Relaxed structures: Fm-3m ZrN(100) on Fd-3m MgCu2(100)

9 cells of ZrN(100) on 4 of MgCu2(100), with [01-1] along [011]; the film is strained by +1.0% and +1.0% in the plane and −0.1% along its normal. The learned potential PET-MAD placed the film on the substrate, for up to three pairs of terminations. DFT then relaxed up to 6 Å on each side of the interface, with the rest of the substrate held and the rest of the film rigid, and the same atoms of each slab alone.

The interface (56 Cu, 28 Mg, 54 N and 54 Zr atoms), relaxed in r2SCAN+rVV10:
192
Lattice="9.8142 0 0 0 9.8142 0 0 0 38.4" pbc="T T F"
Mg 2.453 4.9 6.92
Mg 7.361 4.9 6.92
Mg 2.453 9.807 6.92
Mg 7.361 9.807 6.92
Cu 0.003 1.243 7.683
Cu 4.91 1.243 7.683
Cu 0.002 3.662 7.683
Cu 4.909 3.662 7.683
Cu 0.003 6.15 7.683
Cu 4.91 6.15 7.683
Cu 0.002 8.569 7.683
Cu 4.909 8.569 7.683
Mg 2.45 2.449 8.558
Mg 7.357 2.449 8.558
Mg 2.45 7.356 8.558
Mg 7.357 7.356 8.558
Cu 1.223 4.904 9.394
Cu 3.679 4.904 9.386
Cu 6.13 4.904 9.394
Cu 8.586 4.904 9.386
Cu 1.223 9.811 9.394
Cu 3.679 9.811 9.386
Cu 6.13 9.811 9.394
Cu 8.586 9.811 9.386
Mg 4.905 2.452 10.265
Mg 9.812 2.452 10.265
Mg 4.905 7.359 10.265
Mg 9.812 7.359 10.265
Cu 2.455 1.221 11.116
Cu 7.362 1.221 11.116
Cu 2.454 3.681 11.115
Cu 7.361 3.681 11.115
Cu 2.455 6.128 11.116
Cu 7.362 6.128 11.116
Cu 2.454 8.588 11.115
Cu 7.361 8.588 11.115
Mg 4.905 4.906 11.981
Mg 9.812 4.906 11.981
Mg 4.905 9.813 11.981
Mg 9.812 9.813 11.981
Cu 1.227 2.454 12.823
Cu 3.68 2.454 12.823
Cu 6.134 2.454 12.823
Cu 8.588 2.454 12.823
Cu 1.227 7.361 12.823
Cu 3.68 7.361 12.823
Cu 6.134 7.361 12.823
Cu 8.588 7.361 12.823
Mg 2.43 0.074 13.705
Mg 7.382 0.074 13.705
Mg 2.396 4.883 13.693
Mg 7.416 4.883 13.693
Cu 4.907 3.677 14.433
Cu 4.907 6.129 14.41
Cu 4.907 1.229 14.529
Cu 4.907 8.643 14.488
Cu -0.001 3.627 14.612
Cu -0.001 1.173 14.728
Cu -0.001 6.079 14.677
Cu -0.001 8.596 14.705
Mg 2.383 7.487 15.301
Mg 7.43 7.488 15.3
Mg 2.352 2.418 15.58
Mg 7.46 2.417 15.579
Cu 3.66 4.915 16.032
Cu 6.154 4.915 16.032
Cu 3.702 0.038 16.301
Cu 6.112 0.038 16.3
Cu 1.189 4.667 16.469
Cu 8.625 4.665 16.471
Cu 1.299 9.772 16.642
Cu 8.514 9.772 16.643
Mg 4.907 7.284 16.808
Mg 4.906 2.547 16.896
Mg 9.813 2.054 17.536
Cu 2.451 6.305 17.515
Cu 7.365 6.306 17.513
Mg 0 7.577 17.512
Cu 3.068 4.088 18.139
Cu 6.742 4.091 18.141
Cu 2.951 8.473 18.11
Cu 6.861 8.473 18.109
Cu 2.891 1.431 18.154
Cu 6.921 1.431 18.153
Zr 4.905 6.326 19.915
Zr 4.905 9.622 19.924
Zr 4.905 3.025 20.019
Zr 1.599 6.312 20.035
Zr 8.211 6.312 20.035
N 9.813 7.953 20.045
Zr 1.564 9.647 20.046
Zr 8.247 9.647 20.046
N 3.263 1.413 20.138
N 6.548 1.413 20.138
N 9.813 1.47 20.053
Zr 1.582 3.079 20.124
Zr 8.229 3.079 20.124
N 3.284 4.68 20.092
N 6.526 4.68 20.093
N 9.812 4.71 20.149
N 3.278 8.008 20.085
N 6.533 8.007 20.085
N 4.905 6.346 22.186
N 4.905 9.604 22.218
Zr 3.284 1.415 22.347
Zr 6.526 1.415 22.347
N 1.639 3.071 22.305
N 4.905 3.066 22.263
N 8.171 3.071 22.305
Zr 3.288 4.715 22.339
Zr 6.523 4.715 22.339
N 1.642 6.345 22.265
N 8.168 6.345 22.265
Zr 3.284 7.977 22.318
Zr 6.526 7.977 22.318
Zr 9.812 7.971 22.346
N 1.635 9.608 22.276
N 8.176 9.608 22.276
Zr 9.812 1.431 22.365
Zr 9.812 4.727 22.383
N 3.27 1.434 24.597
N 6.541 1.434 24.597
N 9.812 1.434 24.597
Zr 1.634 3.07 24.597
Zr 4.905 3.07 24.597
Zr 8.177 3.07 24.597
N 3.27 4.705 24.597
N 6.541 4.705 24.597
N 9.812 4.705 24.597
Zr 1.634 6.341 24.597
Zr 4.905 6.341 24.597
Zr 8.177 6.341 24.597
N 3.27 7.977 24.597
N 6.541 7.977 24.597
N 9.812 7.977 24.597
Zr 1.634 9.612 24.597
Zr 4.905 9.612 24.597
Zr 8.177 9.612 24.597
Zr 3.27 1.434 26.885
Zr 6.541 1.434 26.885
Zr 9.812 1.434 26.885
N 1.634 3.07 26.885
N 4.905 3.07 26.885
N 8.177 3.07 26.885
Zr 3.27 4.705 26.885
Zr 6.541 4.705 26.885
Zr 9.812 4.705 26.885
N 1.634 6.341 26.885
N 4.905 6.341 26.885
N 8.177 6.341 26.885
Zr 3.27 7.977 26.885
Zr 6.541 7.977 26.885
Zr 9.812 7.977 26.885
N 1.634 9.612 26.885
N 4.905 9.612 26.885
N 8.177 9.612 26.885
N 0 1.433 29.188
N 3.272 1.433 29.188
N 6.543 1.433 29.188
Zr 1.634 3.069 29.155
Zr 4.905 3.069 29.155
Zr 8.177 3.069 29.155
N 0 4.705 29.188
N 3.272 4.705 29.188
N 6.543 4.705 29.188
Zr 1.634 6.34 29.155
Zr 4.905 6.34 29.155
Zr 8.177 6.34 29.155
N 0 7.976 29.188
N 3.272 7.976 29.188
N 6.543 7.976 29.188
Zr 1.634 9.611 29.155
Zr 4.905 9.611 29.155
Zr 8.177 9.611 29.155
Zr 0 1.434 31.331
Zr 3.271 1.434 31.331
Zr 6.543 1.434 31.331
Zr 0 4.706 31.331
Zr 3.271 4.706 31.331
Zr 6.543 4.706 31.331
Zr 0 7.977 31.331
Zr 3.271 7.977 31.331
Zr 6.543 7.977 31.331
N 1.639 3.071 31.524
N 4.91 3.071 31.524
N 8.181 3.071 31.524
N 1.639 6.342 31.524
N 4.91 6.342 31.524
N 8.181 6.342 31.524
N 1.639 9.613 31.524
N 4.91 9.613 31.524
N 8.181 9.613 31.524

The strained slab of Fm-3m ZrN(100) alone (54 N and 54 Zr atoms), relaxed in r2SCAN+rVV10:
108
Lattice="9.8142 0 0 0 9.8142 0 0 0 25.6" pbc="T T F"
N 3.27 1.448 7.077
N 6.541 1.448 7.077
N 9.813 1.448 7.077
N 3.27 4.719 7.077
N 6.541 4.719 7.077
N 9.812 4.719 7.077
N 3.27 7.991 7.077
N 6.541 7.991 7.077
N 9.813 7.991 7.077
Zr 1.634 3.083 7.231
Zr 4.905 3.084 7.231
Zr 8.177 3.083 7.231
Zr 1.634 6.355 7.231
Zr 4.905 6.355 7.231
Zr 8.177 6.355 7.231
Zr 1.634 9.626 7.231
Zr 4.905 9.627 7.231
Zr 8.177 9.626 7.231
Zr 3.27 1.448 9.43
Zr 6.541 1.448 9.43
Zr 9.812 1.448 9.43
N 1.634 3.083 9.353
N 4.905 3.084 9.353
N 8.177 3.084 9.353
Zr 3.27 4.719 9.43
Zr 6.541 4.719 9.43
Zr 9.813 4.72 9.43
N 1.634 6.355 9.354
N 4.906 6.355 9.353
N 8.177 6.355 9.353
Zr 3.269 7.991 9.43
Zr 6.541 7.991 9.43
Zr 9.813 7.991 9.43
N 1.634 9.627 9.353
N 4.905 9.626 9.353
N 8.177 9.627 9.353
N 3.27 1.448 11.656
N 6.541 1.448 11.656
N 9.812 1.448 11.656
Zr 1.634 3.084 11.656
Zr 4.905 3.084 11.656
Zr 8.177 3.084 11.656
N 3.27 4.719 11.656
N 6.541 4.719 11.656
N 9.812 4.719 11.656
Zr 1.634 6.355 11.656
Zr 4.905 6.355 11.656
Zr 8.177 6.355 11.656
N 3.27 7.991 11.656
N 6.541 7.991 11.656
N 9.812 7.991 11.656
Zr 1.634 9.627 11.656
Zr 4.905 9.627 11.656
Zr 8.177 9.627 11.656
Zr 3.27 1.448 13.944
Zr 6.541 1.448 13.944
Zr 9.812 1.448 13.944
N 1.634 3.084 13.944
N 4.905 3.084 13.944
N 8.177 3.084 13.944
Zr 3.27 4.719 13.944
Zr 6.541 4.719 13.944
Zr 9.812 4.719 13.944
N 1.634 6.355 13.944
N 4.905 6.355 13.944
N 8.177 6.355 13.944
Zr 3.27 7.991 13.944
Zr 6.541 7.991 13.944
Zr 9.812 7.991 13.944
N 1.634 9.627 13.944
N 4.905 9.627 13.944
N 8.177 9.627 13.944
N 0 1.447 16.247
N 3.272 1.447 16.247
N 6.543 1.447 16.247
Zr 1.634 3.083 16.214
Zr 4.905 3.083 16.214
Zr 8.177 3.083 16.214
N 0 4.719 16.247
N 3.272 4.719 16.247
N 6.543 4.719 16.247
Zr 1.634 6.354 16.214
Zr 4.905 6.354 16.214
Zr 8.177 6.354 16.214
N 0 7.99 16.247
N 3.272 7.99 16.247
N 6.543 7.99 16.247
Zr 1.634 9.626 16.214
Zr 4.905 9.626 16.214
Zr 8.177 9.626 16.214
Zr 0 1.449 18.39
Zr 3.271 1.449 18.39
Zr 6.543 1.449 18.39
Zr 0 4.72 18.39
Zr 3.271 4.72 18.39
Zr 6.543 4.72 18.39
Zr 0 7.991 18.39
Zr 3.271 7.991 18.39
Zr 6.543 7.991 18.39
N 1.639 3.085 18.583
N 4.91 3.085 18.583
N 8.181 3.085 18.583
N 1.639 6.356 18.583
N 4.91 6.356 18.583
N 8.181 6.356 18.583
N 1.639 9.628 18.583
N 4.91 9.628 18.583
N 8.181 9.628 18.583

The interface (56 Cu, 28 Mg, 54 N and 54 Zr atoms), relaxed in r2SCAN+rVV10:
192
Lattice="9.8142 0 0 0 9.8142 0 0 0 38.4" pbc="T T F"
Cu 4.903 1.273 6.987
Cu 9.81 1.273 6.987
Cu 4.906 3.638 6.987
Cu 9.813 3.638 6.987
Cu 4.903 6.18 6.987
Cu 9.81 6.18 6.987
Cu 4.906 8.545 6.987
Cu 9.813 8.545 6.987
Mg 2.447 2.456 7.654
Mg 7.355 2.456 7.654
Mg 2.447 7.363 7.654
Mg 7.355 7.363 7.654
Cu 1.227 0 8.596
Cu 3.673 0 8.59
Cu 6.134 0 8.596
Cu 8.58 0 8.59
Cu 1.227 4.907 8.596
Cu 3.673 4.907 8.59
Cu 6.134 4.907 8.596
Cu 8.58 4.907 8.59
Mg 4.904 2.452 9.457
Mg 9.811 2.452 9.457
Mg 4.904 7.359 9.457
Mg 9.811 7.359 9.457
Cu 2.452 1.229 10.291
Cu 7.359 1.229 10.291
Cu 2.453 3.679 10.293
Cu 7.36 3.679 10.293
Cu 2.452 6.136 10.291
Cu 7.359 6.136 10.291
Cu 2.453 8.586 10.293
Cu 7.36 8.586 10.293
Mg -0.001 4.905 11.171
Mg 4.906 4.905 11.171
Mg -0.001 9.812 11.171
Mg 4.906 9.812 11.171
Cu 1.227 2.454 12.009
Cu 3.68 2.454 12.009
Cu 6.134 2.454 12.009
Cu 8.588 2.454 12.009
Cu 1.227 7.361 12.009
Cu 3.68 7.361 12.009
Cu 6.134 7.361 12.009
Cu 8.588 7.361 12.009
Mg 7.36 4.932 12.843
Mg 7.36 9.79 12.843
Mg 2.453 4.953 12.916
Mg 2.453 9.769 12.916
Cu 0.057 1.21 13.72
Cu 4.848 1.21 13.719
Cu 0.057 3.697 13.72
Cu 4.849 3.697 13.719
Cu 0.063 6.146 13.767
Cu 4.842 6.146 13.767
Cu 0.063 8.576 13.768
Cu 4.842 8.575 13.767
Mg 2.452 2.454 14.534
Mg 7.36 2.454 14.477
Mg 7.36 7.361 14.607
Mg 2.452 7.361 14.738
Cu 6.13 4.921 15.358
Cu 8.588 4.92 15.359
Cu 6.129 9.801 15.359
Cu 8.588 9.802 15.359
Cu 1.238 0.046 15.62
Cu 3.665 0.048 15.617
Cu 1.238 4.861 15.618
Cu 3.665 4.859 15.616
Mg 0.107 2.454 16.147
Mg 4.798 2.454 16.146
Mg 4.907 7.361 16.606
Mg 9.812 7.361 16.606
Cu 7.357 1.333 16.963
Cu 7.357 3.576 16.963
Cu 7.358 6.143 17.11
Cu 7.358 8.579 17.111
Cu 2.454 6.166 17.312
Cu 2.455 8.553 17.314
Cu 2.449 3.747 17.75
Mg 5.277 0.358 17.839
Mg 9.435 0.359 17.84
Cu 2.449 1.157 17.757
Mg 5.277 4.552 17.839
Mg 9.436 4.551 17.84
Zr 7.355 2.456 19.771
Zr 0.849 2.456 19.939
Zr 4.048 2.456 19.939
Zr 7.355 5.783 19.91
Zr 7.355 8.944 19.911
N 2.448 0.816 20.044
N 5.683 0.799 19.959
N 9.028 0.799 19.96
N 2.448 4.096 20.044
N 5.682 4.113 19.959
N 9.028 4.113 19.959
Zr 0.876 5.791 20.071
Zr 4.021 5.791 20.07
N 2.448 7.363 20.078
N 5.696 7.363 20.097
N 9.015 7.363 20.097
Zr 0.876 8.935 20.072
Zr 4.021 8.935 20.071
N 7.355 2.456 22.133
Zr 5.738 0.837 22.238
Zr 8.972 0.837 22.238
N 0.804 2.456 22.182
N 4.092 2.456 22.182
Zr 5.738 4.075 22.237
Zr 8.972 4.075 22.237
N 0.802 5.72 22.247
N 4.094 5.72 22.247
N 7.355 5.719 22.18
N 0.802 9.006 22.247
N 4.094 9.006 22.247
N 7.355 9.007 22.18
Zr 2.448 0.846 22.294
Zr 2.448 4.067 22.294
Zr 2.448 7.363 22.342
Zr 5.747 7.363 22.298
Zr 8.963 7.363 22.298
N 2.448 0.821 24.536
N 5.72 0.821 24.536
N 8.991 0.821 24.536
Zr 0.813 2.456 24.536
Zr 4.084 2.456 24.536
Zr 7.355 2.456 24.536
N 2.448 4.092 24.536
N 5.72 4.092 24.536
N 8.991 4.092 24.536
Zr 0.813 5.728 24.536
Zr 4.084 5.728 24.536
Zr 7.355 5.728 24.536
N 2.448 7.363 24.536
N 5.72 7.363 24.536
N 8.991 7.363 24.536
Zr 0.813 8.999 24.536
Zr 4.084 8.999 24.536
Zr 7.355 8.999 24.536
Zr 2.448 0.821 26.824
Zr 5.72 0.821 26.824
Zr 8.991 0.821 26.824
N 0.813 2.456 26.824
N 4.084 2.456 26.824
N 7.355 2.456 26.824
Zr 2.448 4.092 26.824
Zr 5.72 4.092 26.824
Zr 8.991 4.092 26.824
N 0.813 5.728 26.824
N 4.084 5.728 26.824
N 7.355 5.728 26.824
Zr 2.448 7.363 26.824
Zr 5.72 7.363 26.824
Zr 8.991 7.363 26.824
N 0.813 8.999 26.824
N 4.084 8.999 26.824
N 7.355 8.999 26.824
N 2.451 0.82 29.127
N 5.722 0.82 29.127
N 8.993 0.82 29.127
Zr 0.812 2.455 29.093
Zr 4.084 2.455 29.093
Zr 7.355 2.455 29.093
N 2.451 4.091 29.127
N 5.722 4.091 29.127
N 8.993 4.091 29.127
Zr 0.812 5.727 29.093
Zr 4.084 5.727 29.093
Zr 7.355 5.727 29.093
N 2.451 7.363 29.127
N 5.722 7.363 29.127
N 8.993 7.363 29.127
Zr 0.812 8.998 29.093
Zr 4.084 8.998 29.093
Zr 7.355 8.998 29.093
Zr 2.45 0.821 31.27
Zr 5.721 0.821 31.27
Zr 8.993 0.821 31.27
Zr 2.45 4.093 31.27
Zr 5.721 4.093 31.27
Zr 8.993 4.093 31.27
Zr 2.45 7.364 31.27
Zr 5.721 7.364 31.27
Zr 8.993 7.364 31.27
N 0.817 2.457 31.463
N 4.089 2.457 31.463
N 7.36 2.457 31.463
N 0.817 5.729 31.463
N 4.089 5.729 31.463
N 7.36 5.729 31.463
N 0.817 9 31.463
N 4.089 9 31.463
N 7.36 9 31.463
